Relaxed structures from a DFT study of the intrinsic stacking fault on (111) in a random diamond-cubic Si0.75Ge0.25 alloy

They can include metastable forms and reference structures, such as a clean host or a free molecule. Learned potentials proposed many of the starting structures, and made any amorphous part.

The alloy (36 Ge and 108 Si atoms), relaxed in r2SCAN:
144
Lattice="11.66 -6.7319 0 0 13.4638 0 0 -2.244 19.0807" pbc="T T T"
Si 7.788 -2.249 0.336
Si 9.721 -5.611 0.363
Ge 3.912 -2.218 0.396
Si 1.932 1.121 0.392
Ge 5.824 1.133 0.393
Ge 9.681 1.138 0.417
Si 0.01 4.433 0.362
Si 3.896 4.45 0.394
Si 7.761 4.509 0.404
Si 11.614 4.527 0.418
Si 1.945 7.844 0.428
Si 5.871 7.863 0.391
Ge 7.751 -2.207 2.732
Si 5.827 7.817 2.747
Ge 9.747 -5.645 2.76
Ge 11.65 -2.271 2.757
Si 3.877 -2.196 2.788
Si 1.958 1.121 2.768
Si 5.828 1.14 2.794
Si 9.706 1.142 2.819
Si 3.929 4.457 2.756
Si 7.775 4.48 2.776
Si 11.655 4.499 2.78
Si 1.918 7.872 2.766
Si 5.797 -1.085 3.547
Si 9.71 -1.1 3.538
Ge 3.886 8.987 3.536
Ge 7.754 -4.502 3.58
Si 1.93 -1.11 3.566
Si 0.029 2.213 3.588
Si 3.891 2.237 3.563
Si 7.76 2.251 3.579
Ge 1.99 5.616 3.564
Si 5.841 5.593 3.56
Si 9.712 5.569 3.583
Si -0.001 8.996 3.551
Ge 9.721 -1.161 5.919
Si 1.924 -1.108 5.936
Ge 5.789 -1.132 5.937
Si 0.006 2.228 5.949
Si 3.884 2.237 5.927
Si 7.743 2.278 5.937
Si 5.839 5.603 5.936
Si 9.711 5.645 5.944
Si 0.031 9.014 5.908
Si 7.773 -4.504 5.974
Si 1.998 5.581 5.959
Ge 3.884 8.959 5.981
Si 11.653 -6.731 6.732
Si 5.852 -3.383 6.74
Si 9.718 -3.414 6.745
Si 3.84 0.013 6.737
Si 1.95 3.348 6.693
Si 5.809 3.37 6.728
Ge 9.721 3.379 6.739
Si 7.766 6.728 6.739
Ge 0.047 6.753 6.694
Si 1.93 10.135 6.746
Ge 7.768 0.031 6.76
Si 3.913 6.688 6.759
Si 11.65 -6.736 9.1
Ge 5.825 -3.359 9.127
Si 9.679 -3.393 9.106
Si 3.878 -0.004 9.1
Ge 11.633 0.033 9.122
Ge 1.98 3.336 9.086
Si 5.816 3.346 9.095
Si 9.741 3.361 9.14
Si 3.932 6.707 9.117
Si 7.779 6.75 9.104
Si 1.94 10.15 9.11
Si 7.766 0.009 9.153
Si 9.716 -5.619 9.903
Ge 11.637 -2.272 9.896
Si 3.866 -2.215 9.916
Si 7.788 -2.23 9.929
Si 1.941 1.078 9.886
Si 5.811 1.114 9.876
Si 9.678 1.148 9.943
Si 3.918 4.484 9.917
Ge 7.771 4.488 9.902
Si 11.659 4.502 9.913
Si 5.847 7.835 9.918
Ge 1.987 7.885 9.923
Si 9.733 -5.611 12.287
Si 7.769 -2.263 12.31
Si 3.887 -2.247 12.301
Ge 11.658 -2.246 12.347
Ge 1.949 1.109 12.303
Ge 5.833 1.083 12.293
Si 9.712 1.103 12.317
Si 3.87 4.514 12.293
Si 7.773 4.497 12.31
Si 1.945 7.878 12.337
Si 5.805 7.87 12.295
Si 0.021 11.242 12.293
Si 11.64 -6.738 13.12
Si 5.819 -3.366 13.101
Si 9.688 -3.396 13.085
Si 3.888 -0.042 13.131
Si 7.801 -0.036 13.117
Si 1.979 3.371 13.116
Ge 5.824 3.389 13.131
Ge 9.725 3.372 13.12
Si 3.882 6.745 13.073
Ge 7.767 6.746 13.121
Si 0.001 6.768 13.098
Si 1.947 10.12 13.074
Si 11.656 -6.726 15.506
Si 5.821 -3.364 15.498
Ge 9.674 -3.398 15.492
Si 3.895 0.003 15.51
Si 7.743 -0.009 15.497
Si 11.643 0.011 15.463
Si 1.992 3.329 15.489
Si 5.845 3.355 15.544
Si 9.707 3.408 15.535
Ge 3.93 6.702 15.485
Si 7.778 6.725 15.542
Ge 1.937 10.154 15.485
Si 9.717 -5.649 16.313
Si 3.91 -2.218 16.304
Si 7.736 -2.23 16.295
Si 1.949 1.103 16.296
Si 5.828 1.122 16.299
Ge 9.699 1.134 16.315
Si 3.904 4.443 16.297
Ge 0.031 4.485 16.259
Si 7.763 4.492 16.322
Si 11.634 4.52 16.318
Ge 1.926 7.848 16.284
Si 5.862 7.869 16.308
Si 7.757 -2.266 18.649
Si 9.725 -5.628 18.668
Si 3.86 -2.215 18.658
Si 1.956 1.102 18.668
Si 5.842 1.147 18.664
Si 9.695 1.161 18.714
Ge 0.016 4.462 18.697
Ge 3.901 4.48 18.695
Si 7.786 4.491 18.685
Si 11.656 4.502 18.68
Ge 1.899 7.849 18.716
Si 5.86 7.844 18.667

The alloy (36 Ge and 108 Si atoms), relaxed in r2SCAN:
144
Lattice="11.66 -6.7319 0 0 13.4638 0 1.9433 1.122 19.0812" pbc="T T T"
Si 7.787 -2.252 0.331
Si 11.668 -2.301 0.364
Si 1.93 1.12 0.391
Ge 5.823 1.131 0.391
Ge 9.681 1.137 0.42
Si 3.897 4.452 0.397
Si 7.761 4.506 0.407
Si 11.614 4.526 0.417
Si 1.947 7.841 0.431
Si 5.868 7.86 0.392
Si 9.721 7.853 0.357
Ge 3.909 11.245 0.395
Ge 7.751 -2.209 2.729
Si 5.825 7.816 2.747
Ge 11.647 -2.273 2.759
Si 1.957 1.12 2.768
Si 5.827 1.139 2.792
Si 9.706 1.142 2.82
Si 3.929 4.458 2.757
Si 7.775 4.479 2.777
Si 11.656 4.498 2.779
Ge 9.748 7.819 2.756
Si 1.92 7.872 2.768
Si 3.876 11.267 2.788
Si 5.798 -1.085 3.545
Si 9.709 -1.099 3.538
Ge 3.887 8.989 3.54
Si 11.69 -4.52 3.59
Si 3.892 2.237 3.561
Si 7.76 2.252 3.577
Si 11.66 2.264 3.55
Ge 1.989 5.617 3.563
Si 5.841 5.594 3.56
Si 9.714 5.571 3.581
Ge 7.754 8.961 3.58
Si 1.93 12.354 3.569
Ge 9.721 -1.158 5.919
Ge 5.791 -1.131 5.937
Si 3.886 2.238 5.925
Si 7.743 2.28 5.934
Si 11.691 2.284 5.907
Si 5.839 5.604 5.934
Si 9.712 5.647 5.942
Si 1.924 12.357 5.94
Si 11.668 -4.504 5.953
Si 1.998 5.584 5.956
Ge 3.884 8.96 5.985
Si 7.773 8.959 5.975
Si 9.718 -3.413 6.742
Si 3.842 0.015 6.738
Ge 11.707 0.023 6.696
Si 1.954 3.351 6.69
Si 5.809 3.373 6.726
Ge 9.719 3.38 6.735
Si 7.765 6.725 6.739
Si 11.653 6.731 6.739
Si 1.928 10.135 6.748
Si 5.853 10.081 6.742
Ge 7.767 0.034 6.758
Si 3.912 6.687 6.759
Si 9.679 -3.391 9.102
Si 3.88 -0.001 9.102
Si 7.766 0.013 9.15
Ge 11.634 0.034 9.126
Ge 1.985 3.341 9.08
Si 5.817 3.348 9.092
Si 9.738 3.359 9.135
Si 3.932 6.701 9.117
Si 7.777 6.743 9.105
Si 11.646 6.723 9.109
Si 1.935 10.145 9.11
Ge 5.825 10.104 9.131
Ge 11.64 -2.274 9.888
Si 7.791 -2.223 9.923
Si 1.939 1.086 9.875
Si 5.815 1.121 9.878
Si 9.677 1.15 9.944
Si 3.923 4.481 9.929
Ge 7.771 4.48 9.914
Si 11.652 4.491 9.921
Si 5.844 7.827 9.914
Si 9.709 7.847 9.896
Ge 1.992 7.881 9.929
Si 3.859 11.247 9.911
Si 7.753 -2.229 12.3
Ge 11.69 -2.229 12.333
Ge 1.967 1.135 12.284
Ge 5.839 1.128 12.299
Si 9.709 1.123 12.32
Si 11.646 4.449 12.304
Si 3.912 4.504 12.313
Si 7.771 4.458 12.331
Si 9.701 7.845 12.273
Si 1.96 7.866 12.345
Si 5.804 7.86 12.289
Si 3.87 11.217 12.294
Si 5.818 10.1 13.048
Ge 9.688 -3.384 13.137
Si 3.895 -0.026 13.085
Si 7.795 -0.013 13.126
Si 11.662 0.043 13.081
Si 1.997 3.386 13.132
Si 5.833 3.389 13.13
Si 9.707 3.351 13.117
Si 3.893 6.734 13.107
Ge 7.76 6.726 13.116
Ge 11.634 6.714 13.12
Si 1.937 10.103 13.093
Ge 3.882 0.044 15.489
Si 7.771 0 15.513
Ge 11.625 -0.015 15.488
Si 1.956 3.373 15.513
Si 5.839 3.378 15.512
Si 9.683 3.363 15.499
Si 3.93 6.695 15.486
Si 7.789 6.722 15.535
Si 11.643 6.772 15.534
Si 1.926 10.106 15.461
Ge 5.868 10.07 15.468
Si 9.716 -3.382 15.551
Si 11.664 -2.278 16.295
Si 7.801 -2.234 16.311
Si 5.853 1.15 16.297
Si 9.684 1.141 16.3
Si 1.918 1.15 16.31
Si 3.898 4.474 16.309
Si 7.771 4.493 16.304
Ge 11.642 4.499 16.314
Si 5.846 7.811 16.285
Ge 1.979 7.856 16.271
Si 9.703 7.854 16.329
Ge 3.869 11.208 16.287
Si 7.8 -2.257 18.668
Si 11.668 -2.26 18.655
Si 1.938 1.134 18.674
Si 9.702 1.101 18.652
Si 5.802 1.152 18.655
Si 3.901 4.47 18.677
Si 7.785 4.515 18.668
Si 11.639 4.525 18.714
Ge 1.961 7.828 18.706
Ge 5.844 7.846 18.687
Si 9.728 7.854 18.69
Ge 3.843 11.211 18.718

The alloy (36 Ge and 108 Si atoms), relaxed in r2SCAN:
144
Lattice="11.66 -6.7319 0 0 13.4638 0 -1.9433 1.122 19.0806" pbc="T T T"
Si 7.789 -2.251 0.335
Si 9.722 -5.612 0.361
Ge 3.913 -2.22 0.394
Si 1.932 1.121 0.39
Ge 5.825 1.129 0.389
Ge 9.681 1.139 0.42
Si 0.01 4.43 0.362
Si 3.896 4.451 0.395
Si 7.764 4.509 0.405
Si 11.615 4.525 0.421
Si 1.948 7.841 0.431
Si 5.871 7.859 0.393
Ge 7.751 -2.208 2.732
Si 5.827 7.816 2.748
Si 3.878 -2.197 2.788
Si 1.958 1.121 2.766
Si 5.828 1.138 2.792
Si 9.705 1.143 2.819
Ge -0.011 4.459 2.757
Si 3.929 4.458 2.755
Si 7.776 4.481 2.777
Ge 9.748 7.818 2.759
Si 1.92 7.872 2.768
Si -0.005 11.229 2.782
Si 5.798 -1.085 3.548
Si 9.708 -1.098 3.536
Ge 3.887 8.988 3.54
Si 1.93 -1.109 3.565
Si 0.03 2.212 3.588
Si 3.891 2.238 3.56
Si 7.758 2.252 3.577
Ge 1.989 5.616 3.564
Si 5.84 5.594 3.561
Si 9.713 5.571 3.583
Si -0.001 8.995 3.552
Ge 7.753 8.961 3.581
Ge 9.718 -1.158 5.917
Si 1.922 -1.106 5.936
Ge 5.789 -1.13 5.939
Si 0.007 2.228 5.949
Si 3.884 2.239 5.924
Si 7.741 2.279 5.935
Si 5.838 5.604 5.936
Si 9.711 5.647 5.944
Si 0.029 9.015 5.909
Si 1.997 5.582 5.958
Ge 3.883 8.96 5.986
Si 7.772 8.96 5.976
Si 9.72 -3.413 6.737
Si 3.839 0.015 6.735
Si 1.951 3.349 6.693
Si 5.808 3.372 6.726
Ge 9.718 3.38 6.737
Si 7.766 6.726 6.74
Ge 0.046 6.752 6.692
Si 1.928 10.136 6.745
Si 5.852 10.082 6.745
Si -0.007 13.465 6.738
Ge 7.767 0.034 6.764
Si 3.912 6.686 6.761
Ge 5.826 -3.358 9.134
Si 9.684 -3.391 9.095
Si 3.877 -0.001 9.095
Ge 1.981 3.338 9.086
Si 5.815 3.346 9.092
Si 9.738 3.36 9.138
Si 3.932 6.7 9.12
Si 7.78 6.746 9.107
Ge -0.026 6.762 9.119
Si 1.937 10.149 9.108
Si -0.012 13.46 9.107
Si 7.768 0.011 9.159
Si 3.861 -2.212 9.91
Si 7.798 -2.231 9.924
Si 1.942 1.083 9.885
Si 5.807 1.118 9.877
Si 9.686 1.149 9.945
Ge -0.023 4.459 9.897
Si 3.92 4.478 9.925
Ge 7.768 4.483 9.914
Si 5.846 7.83 9.912
Ge 1.987 7.882 9.918
Si 9.712 7.853 9.9
Si -0.006 11.229 9.917
Si 9.729 -5.594 12.283
Si 7.813 -2.241 12.3
Ge 1.942 1.113 12.301
Ge 5.823 1.11 12.298
Si 9.722 1.13 12.322
Ge 0.009 4.493 12.348
Si 3.899 4.465 12.305
Si 7.764 4.462 12.332
Si 5.832 7.849 12.282
Si 1.93 7.883 12.327
Si -0.02 11.222 12.301
Si 3.855 11.233 12.29
Ge 5.829 -3.357 13.101
Si 9.708 -3.384 13.132
Si 3.878 -0.033 13.135
Si 7.802 -0.016 13.075
Si 1.98 3.37 13.131
Si 5.827 3.374 13.125
Si 9.707 3.365 13.093
Ge 3.885 6.732 13.121
Ge 7.78 6.734 13.116
Si 0.005 6.77 13.113
Si 1.93 10.115 13.072
Si -0.032 13.458 13.073
Si 9.714 -3.366 15.514
Ge -0.013 0.049 15.483
Si 3.88 -0.004 15.517
Ge 7.742 -0.026 15.484
Si 1.961 3.374 15.511
Si 5.794 3.363 15.503
Si 9.7 3.37 15.461
Si 0.04 6.704 15.487
Si 3.905 6.719 15.538
Si 7.762 6.774 15.532
Ge 1.982 10.076 15.485
Si 5.834 10.089 15.528
Si 9.688 -5.582 16.322
Si 7.773 -2.281 16.304
Si 3.92 -2.235 16.313
Si 1.962 1.147 16.297
Si 5.799 1.137 16.291
Ge 9.748 1.123 16.275
Si 0.008 4.473 16.29
Si 3.886 4.492 16.312
Ge 7.756 4.5 16.311
Si 1.961 7.812 16.287
Si 5.82 7.859 16.319
Ge -0.023 11.213 16.289
Si 5.818 1.099 18.647
Si 9.712 -5.598 18.682
Si 3.919 -2.259 18.669
Si 7.781 -2.261 18.662
Ge 9.733 1.096 18.708
Si 1.914 1.15 18.654
Si 0.014 4.469 18.664
Si 3.9 4.515 18.672
Si 7.754 4.526 18.712
Ge 1.959 7.846 18.689
Si 5.844 7.857 18.683
Ge -0.045 11.213 18.719

The alloy (36 Ge and 108 Si atoms), relaxed in r2SCAN:
144
Lattice="11.66 -6.7319 0 0 13.4638 0 1.9433 1.122 19.081" pbc="T T T"
Si 7.789 -2.251 0.332
Si 11.665 -2.303 0.375
Si 1.932 1.116 0.399
Ge 5.822 1.131 0.393
Ge 9.682 1.14 0.436
Si 3.895 4.452 0.405
Si 7.761 4.51 0.413
Si 11.618 4.527 0.417
Si 1.946 7.842 0.422
Si 5.873 7.862 0.402
Si 9.723 7.853 0.357
Ge 3.915 11.248 0.412
Ge 7.75 -2.21 2.731
Ge 11.646 -2.273 2.768
Si 1.957 1.118 2.775
Si 5.826 1.138 2.796
Si 9.706 1.143 2.832
Si 3.928 4.459 2.765
Si 7.774 4.482 2.783
Si 11.658 4.498 2.78
Si 5.828 7.815 2.755
Ge 9.749 7.819 2.756
Si 1.918 7.871 2.763
Si 3.878 11.268 2.801
Si 9.705 -1.1 3.544
Ge 3.885 8.986 3.542
Si 11.688 -4.522 3.594
Si 5.799 -1.085 3.554
Si 3.89 2.237 3.566
Si 7.757 2.252 3.581
Si 11.661 2.264 3.555
Ge 1.987 5.618 3.568
Si 5.84 5.594 3.569
Si 9.714 5.57 3.582
Ge 7.755 8.96 3.583
Si 1.929 12.353 3.576
Ge 9.717 -1.159 5.926
Ge 5.791 -1.13 5.946
Si 3.883 2.238 5.93
Si 7.741 2.28 5.939
Si 11.693 2.282 5.912
Si 5.839 5.604 5.944
Si 9.713 5.646 5.943
Si 1.924 12.355 5.947
Si 11.665 -4.506 5.955
Si 1.995 5.584 5.962
Ge 3.884 8.958 5.988
Si 7.773 8.958 5.978
Si 9.718 -3.413 6.746
Si 3.842 0.016 6.745
Ge 11.705 0.022 6.701
Si 1.95 3.35 6.694
Si 5.807 3.372 6.731
Ge 9.721 3.381 6.736
Si 7.77 6.726 6.744
Si 11.653 6.731 6.743
Si 5.854 10.08 6.747
Ge 7.767 0.037 6.768
Si 3.911 6.686 6.767
Si 1.932 10.133 6.755
Si 9.68 -3.39 9.106
Si 3.879 0 9.109
Ge 11.631 0.032 9.131
Ge 1.979 3.341 9.085
Si 5.814 3.349 9.097
Si 9.742 3.361 9.137
Si 3.93 6.702 9.126
Si 7.786 6.744 9.111
Si 11.65 6.723 9.112
Si 1.943 10.142 9.119
Ge 5.829 10.103 9.136
Si 7.765 0.017 9.162
Ge 11.634 -2.273 9.895
Si 7.79 -2.223 9.924
Si 1.938 1.087 9.883
Si 5.81 1.124 9.886
Si 9.679 1.154 9.945
Si 3.916 4.48 9.923
Ge 7.772 4.48 9.908
Si 11.66 4.49 9.916
Si 5.85 7.826 9.91
Ge 1.985 7.876 9.93
Si 9.719 7.85 9.903
Si 3.868 11.248 9.914
Si 7.773 -2.207 12.281
Ge 11.648 -2.244 12.328
Ge 1.933 1.114 12.28
Ge 5.826 1.135 12.291
Si 9.72 1.143 12.304
Si 3.864 4.472 12.284
Si 7.774 4.464 12.304
Si 11.687 4.461 12.278
Si 1.952 7.852 12.328
Si 5.817 7.855 12.262
Si 9.729 7.862 12.266
Si 3.894 11.219 12.279
Si 3.896 8.978 13.031
Si 11.632 -4.51 13.117
Si 5.829 -1.136 13.087
Si 9.687 -1.087 13.075
Si 11.666 2.239 13.085
Si 3.872 2.266 13.109
Si 7.796 2.256 13.113
Si 1.966 5.613 13.098
Ge 5.821 5.602 13.101
Ge 9.728 5.607 13.088
Ge 7.773 8.988 13.083
Si 1.95 12.309 13.051
Ge 3.929 8.95 15.438
Si 11.65 -4.502 15.496
Si 5.873 -1.096 15.471
Ge 9.712 -1.122 15.486
Si 11.619 2.236 15.463
Si 3.892 2.258 15.487
Si 7.768 2.265 15.495
Si 1.958 5.552 15.474
Si 5.83 5.598 15.52
Si 9.675 5.635 15.505
Si 7.782 8.97 15.507
Ge 1.932 12.38 15.453
Si 7.755 -2.264 16.294
Si 11.68 -2.271 16.271
Si 5.832 1.138 16.268
Si 9.697 1.148 16.283
Si 1.949 1.165 16.287
Si 3.9 4.481 16.301
Si 7.766 4.496 16.293
Ge 11.619 4.487 16.31
Ge 1.915 7.822 16.253
Si 5.869 7.825 16.276
Si 9.714 7.858 16.301
Ge 3.92 11.241 16.272
Si 5.8 1.148 18.65
Si 7.799 -2.258 18.67
Si 11.67 -2.26 18.652
Si 1.942 1.134 18.67
Si 9.708 1.106 18.654
Si 3.898 4.467 18.685
Si 7.785 4.517 18.673
Si 11.638 4.526 18.723
Ge 1.953 7.824 18.706
Ge 5.85 7.847 18.693
Si 9.729 7.856 18.684
Ge 3.852 11.218 18.718

The alloy (36 Ge and 108 Si atoms), relaxed in r2SCAN:
144
Lattice="11.66 -6.7319 0 0 13.4638 0 -1.9433 1.122 19.0802" pbc="T T T"
Si 7.789 -2.248 0.348
Si 9.723 -5.613 0.363
Ge 3.915 -2.219 0.4
Si 1.931 1.118 0.403
Ge 5.827 1.131 0.392
Ge 9.677 1.14 0.431
Si 0.007 4.429 0.363
Si 3.893 4.454 0.401
Si 7.762 4.509 0.415
Si 1.947 7.842 0.433
Si 5.87 7.859 0.39
Si -0.043 11.255 0.427
Ge 7.75 -2.207 2.743
Si 5.827 7.814 2.747
Si 3.878 -2.197 2.793
Si 1.957 1.12 2.776
Si 5.83 1.138 2.795
Si 9.704 1.143 2.829
Ge -0.012 4.458 2.761
Si 3.929 4.46 2.761
Si 7.776 4.481 2.785
Ge 9.75 7.817 2.76
Si 1.92 7.871 2.77
Si -0.003 11.228 2.788
Si 9.71 -1.099 3.544
Ge 3.888 8.986 3.54
Si 1.932 -1.111 3.574
Si 5.798 -1.084 3.555
Si 0.03 2.212 3.595
Si 3.893 2.237 3.563
Si 7.759 2.253 3.586
Ge 1.988 5.616 3.569
Si 5.842 5.594 3.566
Si 9.715 5.57 3.588
Si 0.001 8.994 3.557
Ge 7.755 8.959 3.582
Ge 9.72 -1.157 5.926
Si 1.925 -1.108 5.944
Ge 5.79 -1.13 5.946
Si 3.885 2.238 5.928
Si 7.742 2.281 5.944
Si 5.84 5.604 5.941
Si 9.713 5.646 5.949
Si 0.032 9.014 5.913
Si 0.005 2.227 5.956
Si 1.996 5.582 5.962
Ge 3.886 8.957 5.985
Si 7.773 8.958 5.977
Si 9.716 -3.412 6.745
Si 3.84 0.016 6.745
Si 1.95 3.348 6.694
Si 5.805 3.373 6.733
Ge 9.721 3.381 6.743
Si 7.767 6.727 6.746
Ge 0.045 6.754 6.703
Si 1.932 10.133 6.75
Si 5.853 10.08 6.744
Si -0.007 13.463 6.743
Ge 7.766 0.036 6.769
Si 3.912 6.685 6.763
Ge 5.826 -3.36 9.132
Si 9.678 -3.388 9.105
Si 3.876 -0.001 9.108
Ge 1.979 3.338 9.085
Si 5.811 3.349 9.1
Si 9.741 3.362 9.145
Si 3.931 6.701 9.121
Si 7.781 6.747 9.114
Ge -0.029 6.765 9.132
Si 1.941 10.142 9.113
Si -0.011 13.456 9.113
Si 7.763 0.016 9.164
Si 9.717 -5.611 9.9
Si 3.866 -2.218 9.91
Si 7.786 -2.224 9.924
Si 1.938 1.085 9.888
Si 5.806 1.121 9.886
Si 9.679 1.152 9.949
Ge -0.023 4.459 9.891
Si 3.912 4.481 9.926
Ge 7.77 4.482 9.909
Si 5.846 7.83 9.913
Ge 1.991 7.877 9.923
Si 0.004 11.224 9.919
Si 9.729 -5.599 12.263
Si 3.894 -2.248 12.274
Si 7.769 -2.212 12.282
Ge 1.936 1.112 12.287
Ge 5.82 1.131 12.29
Si 9.722 1.139 12.308
Ge -0.008 4.488 12.323
Si 3.86 4.477 12.288
Si 7.771 4.467 12.304
Si 1.96 7.854 12.319
Si 5.811 7.861 12.266
Si 0.037 11.196 12.282
Ge 7.771 -4.48 13.088
Si 5.822 -1.142 13.088
Si 9.686 -1.098 13.068
Si -0.027 2.225 13.113
Si 3.872 2.271 13.115
Si 7.791 2.254 13.099
Si 1.963 5.622 13.103
Ge 5.816 5.61 13.098
Ge 9.732 5.608 13.077
Si 0.017 8.966 13.071
Si 3.893 8.983 13.053
Si 1.963 12.308 13.066
Si 0.019 8.958 15.445
Ge 9.711 -1.171 15.473
Ge 1.982 -1.096 15.477
Si 5.836 -1.127 15.475
Si -0.002 2.236 15.489
Si 7.739 2.245 15.471
Si 3.886 2.27 15.496
Si 1.949 5.599 15.486
Si 5.798 5.629 15.511
Si 9.706 5.646 15.489
Ge 3.9 8.975 15.472
Si 7.774 8.959 15.513
Si 9.726 -5.6 16.298
Si 7.743 -2.274 16.287
Si 3.923 -2.235 16.298
Si 5.819 1.118 16.261
Ge 9.709 1.137 16.262
Si 1.946 1.167 16.283
Si 0.031 4.461 16.285
Si 3.886 4.503 16.296
Ge 7.757 4.502 16.302
Si 1.927 7.835 16.258
Si 5.851 7.839 16.305
Ge -0.018 11.21 16.267
Si 5.821 1.098 18.642
Si 9.716 -5.602 18.68
Si 3.923 -2.256 18.671
Si 7.774 -2.261 18.663
Ge 9.728 1.098 18.711
Si 1.914 1.153 18.658
Si 0.015 4.464 18.672
Si 3.896 4.519 18.674
Si 7.752 4.528 18.719
Ge 1.955 7.848 18.68
Si 5.845 7.854 18.684
Ge -0.041 11.212 18.717

The alloy (36 Ge and 108 Si atoms), relaxed in r2SCAN:
144
Lattice="11.66 -6.7319 0 0 13.4638 0 0 -2.244 19.0805" pbc="T T T"
Si 9.722 -5.614 0.36
Si 7.789 -2.252 0.351
Ge 3.913 -2.222 0.402
Si 1.93 1.118 0.395
Ge 5.825 1.136 0.398
Ge 9.681 1.141 0.418
Si 0.008 4.43 0.377
Si 3.895 4.453 0.399
Si 7.757 4.511 0.41
Si 11.617 4.524 0.429
Si 1.945 7.843 0.427
Si 5.872 7.859 0.4
Ge 7.751 -2.209 2.745
Ge 9.748 -5.645 2.758
Ge 11.648 -2.272 2.77
Si 3.878 -2.199 2.794
Si 1.956 1.121 2.772
Si 5.828 1.142 2.799
Si 9.707 1.144 2.82
Si 3.929 4.461 2.761
Si 7.772 4.482 2.781
Si 11.658 4.496 2.788
Si 5.828 7.814 2.754
Si 1.918 7.872 2.766
Si 9.708 -1.096 3.546
Ge 3.887 8.986 3.542
Ge 7.755 -4.504 3.587
Si 1.932 -1.108 3.572
Si 5.797 -1.083 3.552
Si 0.028 2.212 3.595
Si 3.89 2.24 3.565
Si 7.761 2.254 3.581
Ge 1.989 5.619 3.57
Si 5.84 5.595 3.569
Si 9.713 5.571 3.583
Si 0.001 8.995 3.557
Ge 9.72 -1.156 5.929
Si 1.925 -1.107 5.942
Ge 5.789 -1.129 5.944
Si 3.883 2.24 5.929
Si 7.744 2.28 5.938
Si 5.839 5.604 5.944
Si 9.711 5.647 5.944
Si 0.032 9.013 5.913
Si 7.773 -4.505 5.981
Si 0.005 2.227 5.956
Si 1.996 5.584 5.964
Ge 3.885 8.957 5.987
Si 11.653 -6.734 6.74
Si 5.853 -3.384 6.745
Si 9.717 -3.413 6.749
Si 3.841 0.015 6.743
Si 1.949 3.349 6.697
Si 5.808 3.371 6.73
Ge 9.721 3.38 6.737
Si 7.767 6.725 6.746
Ge 0.047 6.753 6.707
Si 1.932 10.133 6.749
Ge 7.766 0.036 6.768
Si 3.912 6.685 6.768
Si 11.649 -6.741 9.108
Ge 5.826 -3.362 9.134
Si 9.677 -3.392 9.11
Si 3.879 -0.002 9.106
Ge 11.633 0.031 9.138
Ge 1.978 3.337 9.09
Si 5.815 3.346 9.096
Si 9.742 3.361 9.137
Si 3.93 6.7 9.126
Si 7.781 6.744 9.112
Si 1.942 10.143 9.112
Si 7.765 0.015 9.162
Si 9.717 -5.617 9.904
Ge 11.634 -2.275 9.9
Si 3.866 -2.216 9.912
Si 7.785 -2.224 9.924
Si 1.939 1.081 9.883
Si 5.809 1.121 9.885
Si 9.679 1.155 9.946
Si 3.918 4.477 9.923
Ge 7.773 4.481 9.907
Si 5.847 7.828 9.914
Ge 1.989 7.882 9.931
Si 0.002 11.224 9.912
Si 9.729 -5.609 12.267
Si 3.893 -2.246 12.276
Si 7.766 -2.207 12.282
Ge 11.648 -2.245 12.333
Ge 1.937 1.105 12.28
Ge 5.822 1.132 12.289
Si 9.719 1.148 12.304
Si 3.868 4.472 12.283
Si 7.776 4.465 12.302
Si 1.958 7.863 12.328
Si 5.815 7.86 12.267
Si 0.032 11.195 12.273
Ge 7.774 -4.478 13.085
Si 11.636 -4.519 13.108
Si 1.954 -1.162 13.065
Si 5.82 -1.137 13.093
Si 9.68 -1.084 13.065
Si 3.87 2.265 13.109
Si 7.79 2.257 13.104
Si 1.971 5.622 13.081
Ge 5.825 5.606 13.1
Ge 9.734 5.598 13.094
Si 0.008 8.976 13.079
Si 3.9 8.986 13.054
Si 1.984 5.588 15.45
Si 7.784 -4.504 15.509
Si 11.659 -4.549 15.48
Ge 1.944 -1.123 15.478
Si 5.83 -1.11 15.482
Ge 9.676 -1.126 15.469
Si 3.883 2.252 15.489
Si 7.732 2.279 15.479
Si 11.644 2.282 15.456
Si 5.837 5.608 15.517
Si 9.707 5.603 15.518
Ge 3.94 8.997 15.472
Ge 0.027 4.453 16.246
Si 9.719 -5.625 16.29
Si 7.733 -2.269 16.286
Si 3.913 -2.215 16.297
Si 1.953 1.139 16.291
Si 5.824 1.134 16.272
Ge 9.693 1.173 16.306
Si 3.903 4.486 16.269
Si 7.765 4.493 16.295
Si 11.641 4.485 16.297
Ge 1.922 7.848 16.255
Si 5.869 7.828 16.3
Si 9.724 -5.625 18.667
Si 7.758 -2.269 18.657
Si 3.862 -2.215 18.665
Si 1.955 1.104 18.677
Si 5.84 1.152 18.659
Si 9.694 1.17 18.719
Ge 0.016 4.456 18.7
Ge 3.902 4.483 18.689
Si 7.785 4.489 18.679
Si 11.656 4.492 18.678
Ge 1.9 7.849 18.708
Si 5.865 7.838 18.676
